Relaxed structures from a DFT study of Mg on Si's site next to interstitial H in SiC (P63mc); 4H polytype, on the quasi-cubic site of Si

They can include metastable forms, forms that only their symmetry keeps from distorting, and reference structures, such as a clean host or a free molecule. Many lattices were held, and may come from another functional. Learned potentials proposed many of the starting structures, and made any amorphous part.

A supercell with the defect (80 C, 1 H, 1 Mg and 79 Si atoms, charge +1, net moment 2 μB), relaxed in HSE06:
161
Lattice="-6.1558 10.6622 0 7.6948 -2.6655 -10.0772 -12.3116 -5.3311 0" pbc="T T T"
Si -6.141 -5.296 -10.065
Si -4.622 -2.651 -10.075
Si -1.572 -2.668 -10.076
Si -0.015 0.007 -10.069
Si -10.741 2.659 -10.069
Si -7.684 2.659 -10.075
Si -4.626 2.654 -10.075
Si 1.538 2.686 -10.072
Si -3.105 5.301 -10.066
Si 0.022 5.319 -10.067
Si 1.454 -2.715 -10.047
Si 3.082 0.093 -10.044
C -6.151 -5.322 -8.182
C -3.079 -5.331 -8.188
C -7.695 -2.662 -8.189
C -4.618 -2.661 -8.186
C -1.546 -2.666 -8.187
C 1.533 -2.671 -8.181
C -9.234 0.003 -8.188
C -6.155 0.001 -8.188
C -3.077 0.002 -8.19
C 0 0.001 -8.185
C 3.082 0.009 -8.179
C -10.766 2.667 -8.183
C -7.692 2.665 -8.187
C -4.618 2.663 -8.187
C -1.537 2.668 -8.189
C 1.54 2.671 -8.185
C -6.159 5.329 -8.19
C -3.083 5.325 -8.186
C 0.004 5.332 -8.184
C 4.619 -2.663 -8.015
Si -4.614 -6.218 -7.554
Si -3.083 -3.555 -7.557
Si -0.013 -3.56 -7.554
Si -6.156 -3.545 -7.555
Si -7.696 -0.886 -7.56
Si -4.616 -0.885 -7.56
Si -1.542 -0.889 -7.561
Si 1.537 -0.887 -7.558
Si -9.228 1.777 -7.554
Si -6.157 1.776 -7.558
Si -3.077 1.777 -7.561
Si 0.001 1.781 -7.558
Si -7.698 4.439 -7.556
Si -4.624 4.438 -7.558
Si -1.538 4.442 -7.558
Si 1.542 4.445 -7.552
Si 4.624 -0.867 -7.541
Si 3.077 1.791 -7.548
Si -3.092 7.094 -7.543
Si 0.015 7.104 -7.544
C -9.236 -3.552 -5.658
C -6.159 -3.553 -5.663
C -3.08 -3.556 -5.663
C -10.774 -0.89 -5.66
C -7.701 -0.891 -5.668
C -4.616 -0.888 -5.663
C -1.537 -0.89 -5.666
C 1.543 -0.891 -5.667
C -9.231 1.777 -5.659
C -6.156 1.776 -5.664
C -3.077 1.776 -5.664
C 0 1.777 -5.664
C -10.773 4.442 -5.659
C -7.696 4.441 -5.661
C -4.619 4.445 -5.668
C -1.54 4.446 -5.664
C -6.156 7.106 -5.665
C -7.693 -6.21 -5.645
C -12.302 1.773 -5.644
C -3.084 7.103 -5.648
Si -1.537 -2.669 -5.051
Si -6.164 -0.004 -5.057
Si -3.072 -0.002 -5.054
Si 0.006 -0.001 -5.051
Si -4.616 2.673 -5.057
Si -1.537 2.67 -5.05
Si -9.235 -5.326 -5.036
Si -6.15 -5.326 -5.035
Si -7.697 -2.665 -5.039
Si -4.62 -2.667 -5.049
Si -12.309 -0.002 -5.035
Si -9.236 0 -5.042
Si -13.847 2.666 -5.042
Si -10.766 2.667 -5.033
Si -7.692 2.666 -5.039
Si 1.538 2.667 -5.038
Si -9.233 5.331 -5.039
Si -6.156 5.331 -5.044
Si -3.079 5.328 -5.037
Si -4.619 7.997 -5.038
C -4.624 -2.673 -3.162
C -9.241 -0.005 -3.152
C -6.162 -0.01 -3.17
C 0.015 -0.008 -3.164
C -13.849 2.664 -3.15
C -4.611 2.673 -3.17
C -1.536 2.674 -3.161
C -6.152 5.335 -3.155
C -7.682 7.99 -3.165
C -4.613 7.996 -3.151
C -9.23 -5.332 -3.149
C -10.774 -2.668 -3.148
C -7.697 -2.668 -3.149
C -12.313 0 -3.148
C -3.061 -0.01 -3.137
C -10.769 2.666 -3.145
C -7.691 2.663 -3.143
C -12.31 5.329 -3.147
C -9.231 5.33 -3.148
C -3.077 5.33 -3.148
Si -3.071 -1.811 -2.552
Si -4.613 0.885 -2.62
Si -10.765 -4.444 -2.521
Si -7.692 -4.445 -2.521
Si -12.307 -1.774 -2.521
Si -9.236 -1.78 -2.52
Si -6.158 -1.783 -2.529
Si -13.849 0.89 -2.521
Si -10.776 0.89 -2.52
Si -7.71 0.88 -2.529
Si -1.503 0.9 -2.548
Si -15.385 3.553 -2.521
Si -12.31 3.552 -2.52
Si -9.232 3.555 -2.518
Si -6.154 3.569 -2.53
Si -3.072 3.556 -2.528
Si -10.771 6.214 -2.522
Si -7.691 6.218 -2.524
Si -4.613 6.222 -2.521
Si -6.149 8.884 -2.527
H -5.775 1.553 -1.156
C -4.898 1.048 -0.751
C -1.355 0.995 -0.689
C -9.236 8.676 -0.692
C -10.746 -4.443 -0.625
C -12.296 -1.757 -0.625
C -9.236 -1.777 -0.624
C -6.162 -1.791 -0.627
C -13.852 0.894 -0.624
C -10.784 0.894 -0.625
C -7.737 0.879 -0.616
C -15.386 3.554 -0.624
C -12.313 3.551 -0.624
C -9.236 3.556 -0.623
C -6.165 3.59 -0.616
C -3.066 3.567 -0.625
C -13.846 6.216 -0.625
C -10.78 6.199 -0.627
C -7.691 6.212 -0.627
C -4.615 6.225 -0.624
C -6.15 8.886 -0.627
Mg -3.168 0.056 -0.096
Si -10.771 -2.667 0
Si -7.709 -2.678 -0.001
Si -15.386 0.017 0
Si -16.922 2.667 -0.001
Si -13.851 2.666 -0.001
Si -10.777 2.668 -0.001
Si -9.234 5.33 0
